Relaxed point defects in Mg3Si2 (P4/mbm)

Each is one defect in a periodic cell, named by the atoms that it adds and removes. Nearby atoms may have rearranged, and its site needn't be the most stable one. Unless it was free, the lattice is the bulk crystal's, which may come from another functional.

One interstitial S atom (Mg48SSi32), relaxed in r2SCAN with the lattice free:
81
Lattice="6.9014 6.9014 8.0917 6.9014 -6.9014 8.0916 27.6056 0 16.1833" pbc="T T T"
Mg 2.176 1.255 2.018
Si 4.302 0.789 4.169
Mg 8.054 -2.172 6.016
Mg 5.738 2.213 6.111
Si 7.665 -4.286 7.957
Si 9.491 -0.748 7.957
Mg 13.808 0.024 8.136
Si 11.183 0.843 8.069
Si 7.731 2.658 8.11
Mg 10.347 3.472 8.104
S 10.347 -3.43 10.109
Mg 14.984 -2.22 10.109
Mg 11.617 -1.213 10.109
Mg 9.137 1.207 10.109
Mg 12.562 2.243 10.109
Si 14.62 -4.266 12.15
Si 16.435 -0.813 12.109
Mg 13.808 0.024 12.083
Si 11.183 0.843 12.15
Si 18.075 0.844 12.108
Si 14.62 2.645 12.108
Mg 10.347 3.472 12.114
Si 12.963 4.285 12.109
Mg 17.248 3.472 12.18
Si 13.029 -2.574 12.261
Mg 16.009 -5.645 14.145
Mg 18.487 -1.215 14.145
Mg 15.99 1.179 14.107
Mg 12.562 2.232 14.145
Mg 19.541 2.213 14.107
Mg 19.463 -4.669 14.165
Mg 15.033 -2.191 14.165
Mg 21.857 -2.172 14.203
Mg 17.248 3.472 15.783
Si 18.104 0.789 16.049
Si 19.93 4.328 16.049
Si 21.522 -4.257 16.202
Si 19.865 -2.616 16.202
Si 16.412 -0.801 16.16
Si 23.323 -0.802 16.202
Mg 20.702 0.011 16.227
Mg 27.59 0.017 16.227
Si 24.964 0.855 16.202
Si 21.521 2.635 16.16
Mg 24.15 3.472 16.196
Mg 22.939 -5.647 18.201
Mg 26.367 -4.641 18.201
Mg 21.933 -2.219 18.201
Mg 28.836 -2.201 18.201
Mg 18.458 -1.165 18.201
Mg 25.361 -1.213 18.201
Mg 22.921 1.257 18.201
Mg 19.465 2.202 18.201
Mg 26.414 2.262 18.201
Si 28.435 -4.244 20.2
Si 26.778 -2.603 20.2
Si 23.323 -0.802 20.2
Si 30.215 -0.801 20.241
Mg 20.702 0.011 20.175
Mg 27.59 0.017 20.175
Si 24.964 0.855 20.2
Mg 24.15 3.472 20.206
Si 26.778 4.308 20.241
Si 28.369 2.615 20.353
Mg 31.051 3.472 20.619
Mg 28.836 -2.191 22.236
Mg 25.408 -1.137 22.199
Mg 29.812 -5.645 22.257
Mg 32.29 -1.215 22.257
Mg 29.793 1.179 22.295
Mg 31.051 3.472 24.222
Si 33.679 -2.594 24.252
Si 30.237 -0.813 24.293
Mg 34.498 0.031 24.319
Si 31.878 0.844 24.294
Si 33.679 4.298 24.294
Mg 35.736 -2.16 26.293
Mg 32.28 -1.215 26.293
Mg 34.498 0.031 28.266
Si 37.096 -0.748 28.444
Mg 39.211 -1.137 30.386
